Relaxed structures: Pd(111) on Ga2O3(100) (β-gallia structure)

The metal film is strained to fit the substrate, and the learned potential PET-MAD placed it. DFT then relaxed the substrate's upper half and the film's two nearest planes, with the rest of the film rigid.

The substrate's slab alone (24 Ga and 36 O atoms), relaxed in r2SCAN+rVV10:
60
Lattice="0 5.7942 0 -9.0968 0 0 0 0 30.158" pbc="T T F"
O -9.095 3.113 5.521
O -6.063 3.113 5.521
O -3.031 3.113 5.521
O -6.066 5.622 5.5
O -3.034 5.622 5.5
O -0.001 5.622 5.5
Ga -7.582 4.371 5.765
Ga -4.549 4.371 5.765
Ga -1.517 4.371 5.765
Ga -9.096 1.465 6.404
Ga -6.063 1.465 6.404
Ga -3.031 1.465 6.404
O -7.58 1.456 7.475
O -4.548 1.456 7.475
O -1.515 1.456 7.475
O -7.58 4.403 7.658
O -4.548 4.403 7.658
O -1.515 4.403 7.658
Ga -6.064 4.366 8.669
Ga -3.031 4.366 8.669
Ga 0.001 4.366 8.669
Ga -7.581 1.556 9.451
Ga -4.548 1.556 9.451
Ga -1.516 1.556 9.451
O -6.064 2.764 9.529
O -3.032 2.764 9.529
O 0 2.764 9.529
O -6.064 0.158 9.618
O -3.032 0.158 9.618
O 0 0.158 9.618
O -7.582 1.33 11.445
O -4.55 1.33 11.445
O -1.517 1.33 11.445
O -7.582 4.547 11.51
O -4.55 4.547 11.51
O -1.518 4.547 11.51
Ga -6.066 5.748 11.637
Ga -3.034 5.748 11.637
Ga -0.002 5.748 11.637
Ga -7.582 2.938 12.362
Ga -4.55 2.938 12.362
Ga -1.517 2.938 12.362
O -6.066 2.902 13.379
O -3.034 2.902 13.379
O -0.001 2.902 13.379
O -6.067 0.045 13.585
O -3.035 0.045 13.585
O -0.003 0.045 13.585
Ga -7.584 0.032 14.648
Ga -4.551 0.032 14.648
Ga -1.519 0.032 14.648
Ga -6.067 2.922 15.269
Ga -3.035 2.922 15.269
Ga -0.002 2.922 15.269
O -7.583 1.671 15.533
O -4.551 1.671 15.533
O -1.519 1.671 15.533
O -7.583 4.178 15.514
O -4.551 4.178 15.514
O -1.519 4.178 15.514

The strained film alone (32 Pd atoms), relaxed in r2SCAN+rVV10:
32
Lattice="0 5.7942 0 -9.0968 0 0 0 0 30.158" pbc="T T F"
Pd -6.003 0.658 17.8
Pd -1.454 0.658 17.8
Pd -8.277 2.107 17.8
Pd -3.728 2.107 17.8
Pd -6.003 3.555 17.8
Pd -1.454 3.555 17.8
Pd -8.277 5.004 17.8
Pd -3.728 5.004 17.8
Pd -8.863 0.656 20.057
Pd -4.315 0.656 20.057
Pd -6.589 2.105 20.057
Pd -2.041 2.105 20.057
Pd -8.863 3.553 20.057
Pd -4.315 3.553 20.057
Pd -6.589 5.002 20.057
Pd -2.041 5.002 20.057
Pd -7.2 0.656 22.281
Pd -2.651 0.656 22.281
Pd -4.926 2.104 22.281
Pd -0.377 2.104 22.281
Pd -7.2 3.553 22.281
Pd -2.651 3.553 22.281
Pd -4.926 5.001 22.281
Pd -0.377 5.001 22.281
Pd -5.684 0.656 24.528
Pd -1.135 0.656 24.528
Pd -7.958 2.104 24.528
Pd -3.409 2.104 24.528
Pd -5.684 3.553 24.528
Pd -1.135 3.553 24.528
Pd -7.958 5.001 24.528
Pd -3.409 5.001 24.528
